Relaxed structures from a DFT study of these cases:
- a full inhibitor layer of aniline (bound by aniline + OH* → C6H6N* + H2O) on amorphous HfO2 with 6.7 OH per nm²
- an inhibitor layer of aniline (bound by aniline + OH* → C6H6N* + H2O) on amorphous HfO2 with 6.7 OH per nm²

They can include metastable forms and reference structures, such as a clean host or a free molecule. Learned potentials proposed many of the starting structures, and made any amorphous part.

A slab (H14Hf28O63), relaxed in r2SCAN+rVV10 with the first 49 atoms held:
105
Lattice="11.0452 0 0 -0.3012 10.8186 0 0 0 32.5" pbc="T T F"
H 3.936 6.808 6
O 4.147 7.473 6.655
H 0.503 1.544 7.021
H 2.618 3.776 7.005
O 1.034 0.885 7.479
O 1.971 3.436 7.627
H 6.892 8.544 7.691
O 1.544 9.102 7.869
O 9.528 8.735 8.066
Hf 3.057 7.979 8.209
H 4.377 10.627 8.22
O 2.018 6.307 8.3
O 4.565 9.685 8.312
O 6.901 8.257 8.61
Hf -0.088 9.996 8.559
O 10.165 4.413 8.75
Hf 2.333 1.742 8.914
O 4.261 1.958 8.916
Hf 1.026 4.792 8.981
H 6.879 6.044 8.958
O 9.872 0.572 9.287
O 6.962 5.309 9.578
O 7.571 2.533 9.751
Hf 8.725 8.243 9.782
O 1.72 0.124 9.932
Hf 5.617 9.168 10.042
O 1.548 3.061 10.13
Hf 8.717 4.309 10.109
O 3.958 7.954 10.117
Hf 5.618 2.347 10.356
O 9.403 6.454 10.389
O 10.53 9.066 10.431
O 5.564 0.263 10.567
Hf 8.797 1.012 10.78
O 7.66 9.826 10.836
O 0.983 5.385 10.872
O 5.046 4.194 10.951
O 6.887 7.56 10.973
O 9.74 2.813 11.216
Hf 6.206 5.764 11.69
O 1.466 8.172 11.661
Hf 0.733 10.249 11.7
Hf -0.152 6.857 11.828
Hf 0.517 3.438 11.92
O 7.726 4.499 11.956
O 4.279 2.079 12.061
O 6.846 1.814 12.203
Hf 3.387 7.977 12.179
O 5.192 9.052 12.168
O 9.957 0.164 12.262
O 0.98 1.478 12.338
O 4.173 6.113 12.328
O 2.797 10.178 12.549
Hf 5.154 0.3 12.634
O 10.298 5.038 12.595
Hf 7.383 8.697 12.744
Hf 4.027 4.004 12.767
O 9.406 8.091 12.791
O 2.089 3.872 13.16
O 6.733 6.885 13.467
O 6.69 10.459 13.487
Hf 7.482 3.125 13.61
O 5.774 4.244 13.608
O 0.451 9.904 13.728
O 0.39 6.871 13.918
Hf 10.79 1.063 13.99
O -0.07 3.154 14.229
O 3.019 8.109 14.241
O 8.861 1.724 14.26
O 4.433 0.149 14.532
Hf 10.225 5.153 14.58
O 8.282 4.698 14.802
Hf 10.157 8.594 14.752
O 7.942 8.764 14.834
Hf 2.248 10.084 14.761
H 5.799 4.865 14.924
O 3.203 5.2 15.014
Hf 7.914 0.128 15.14
O 1.574 1.225 15.069
O 6.564 1.865 15.092
Hf 1.864 3.327 15.161
O 3.905 2.859 15.297
Hf 7.418 6.694 15.376
Hf 1.93 6.801 15.374
O 9.63 10.519 15.393
O 9.459 6.838 15.619
O 0.748 5.048 15.819
O 5.882 5.307 15.844
O 0.995 8.62 15.859
Hf 4.931 1.325 16.084
O 3.116 10.679 16.709
O 6.247 10.702 16.71
Hf 4.188 4.672 16.802
O 6.634 7.648 16.951
H 6.154 9.773 16.997
O 2.35 3.588 17.245
O 2.958 6.454 17.169
H 6.046 7.146 17.536
H 2.514 10.735 17.456
O 5.042 2.801 17.612
H 1.678 4.163 17.629
H 3.16 6.915 17.987
H 5.404 2.796 18.499
O 4.91 5.529 18.491
H 5.655 5.195 18.992

A slab (C24H34Hf28N4O59), relaxed in r2SCAN+rVV10 with the first 49 atoms held:
149
Lattice="11.0452 0 0 -0.3012 10.8186 0 0 0 32.5" pbc="T T F"
H 3.936 6.808 6
O 4.147 7.473 6.655
H 0.503 1.544 7.021
H 2.618 3.776 7.005
O 1.034 0.885 7.479
O 1.971 3.436 7.627
H 6.892 8.544 7.691
O 1.544 9.102 7.869
O 9.528 8.735 8.066
Hf 3.057 7.979 8.209
H 4.377 10.627 8.22
O 2.018 6.307 8.3
O 4.565 9.685 8.312
O 6.901 8.257 8.61
Hf -0.088 9.996 8.559
O 10.165 4.413 8.75
Hf 2.333 1.742 8.914
O 4.261 1.958 8.916
Hf 1.026 4.792 8.981
H 6.879 6.044 8.958
O 9.872 0.572 9.287
O 6.962 5.309 9.578
O 7.571 2.533 9.751
Hf 8.725 8.243 9.782
O 1.72 0.124 9.932
Hf 5.617 9.168 10.042
O 1.548 3.061 10.13
Hf 8.717 4.309 10.109
O 3.958 7.954 10.117
Hf 5.618 2.347 10.356
O 9.403 6.454 10.389
O 10.53 9.066 10.431
O 5.564 0.263 10.567
Hf 8.797 1.012 10.78
O 7.66 9.826 10.836
O 0.983 5.385 10.872
O 5.046 4.194 10.951
O 6.887 7.56 10.973
O 9.74 2.813 11.216
Hf 6.206 5.764 11.69
O 1.466 8.172 11.661
Hf 0.733 10.249 11.7
Hf -0.152 6.857 11.828
Hf 0.517 3.438 11.92
O 7.726 4.499 11.956
O 4.279 2.079 12.061
O 6.846 1.814 12.203
Hf 3.387 7.977 12.179
O 5.192 9.052 12.168
O 9.967 0.186 12.262
O 1.001 1.494 12.353
O 4.179 6.127 12.354
Hf 5.155 0.296 12.647
O 10.282 5.037 12.591
O 2.79 10.193 12.555
Hf 4.045 3.952 12.818
O 9.397 8.11 12.801
Hf 7.373 8.689 12.762
O 2.07 4.028 13.144
O 6.75 6.886 13.478
O 6.701 10.459 13.512
Hf 7.481 3.155 13.567
O 5.809 4.337 13.615
O 0.438 9.912 13.729
O 0.385 6.87 13.905
Hf 10.779 1.071 13.987
O -0.048 3.156 14.208
O 2.988 8.11 14.241
O 8.853 1.756 14.298
O 4.462 0.039 14.565
Hf 10.244 5.15 14.576
O 3.872 2.809 14.787
O 8.293 4.706 14.822
Hf 10.141 8.617 14.752
Hf 2.231 10.091 14.773
O 7.92 8.745 14.894
O 6.497 1.909 14.957
H 5.714 4.952 14.989
O 1.58 1.225 15.078
Hf 1.875 3.358 15.099
Hf 7.896 0.16 15.174
O 3.183 5.206 15.178
Hf 7.481 6.658 15.388
Hf 1.898 6.827 15.366
O 9.614 10.539 15.374
O 9.495 6.829 15.6
O 0.753 5.038 15.827
Hf 4.85 1.503 15.919
O 5.825 5.392 15.911
O 0.949 8.623 15.863
H 7.608 3.488 16.634
O 6.53 0.162 16.726
N 3.126 10.676 16.854
Hf 4.148 4.904 16.968
H 3.872 10.002 17.043
O 2.611 3.427 17.117
O 3.05 6.757 17.127
H 0.933 0.74 17.253
N 6.94 7.35 17.316
H 9.464 8.195 17.508
H 6.301 10.416 17.516
H 6.031 7.044 17.65
N 5.197 2.923 17.661
C 7.614 3.347 17.705
H 2.223 2.98 17.881
H 9.699 3.794 17.886
H 2.945 7.224 17.967
C 2.849 0.237 18.083
C 1.546 0.753 18.145
C 7.413 8.344 18.142
C 8.761 8.746 18.123
H 4.497 2.653 18.354
C 6.423 3.029 18.365
C 8.79 3.524 18.419
C 9.219 9.763 18.945
H 10.269 10.027 18.906
N 4.469 5.412 18.984
H 5.528 8.678 19.13
C 6.562 9.007 19.054
C 3.595 0.198 19.272
C 1.048 1.276 19.335
H 0.037 1.672 19.349
H 5.361 5.031 19.301
H 1.908 6.097 19.33
H 4.297 10.603 19.252
C 6.454 2.874 19.758
C 8.812 3.386 19.803
C 8.364 10.42 19.824
C 7.034 10.019 19.881
C 3.968 6.265 19.956
C 2.599 6.596 20.003
H 5.536 2.624 20.283
H 9.728 3.544 20.36
H 9.028 0.401 20.457
C 3.082 0.7 20.46
C 1.811 1.266 20.498
C 7.636 3.053 20.465
H 6.351 10.501 20.574
H 5.861 6.584 20.925
C 4.805 6.833 20.934
C 2.113 7.503 20.938
H 1.056 7.747 20.937
H 3.684 0.651 21.36
H 1.414 1.672 21.42
H 7.634 2.937 21.543
C 4.306 7.716 21.877
C 2.96 8.074 21.878
H 4.98 8.138 22.614
H 2.576 8.776 22.607
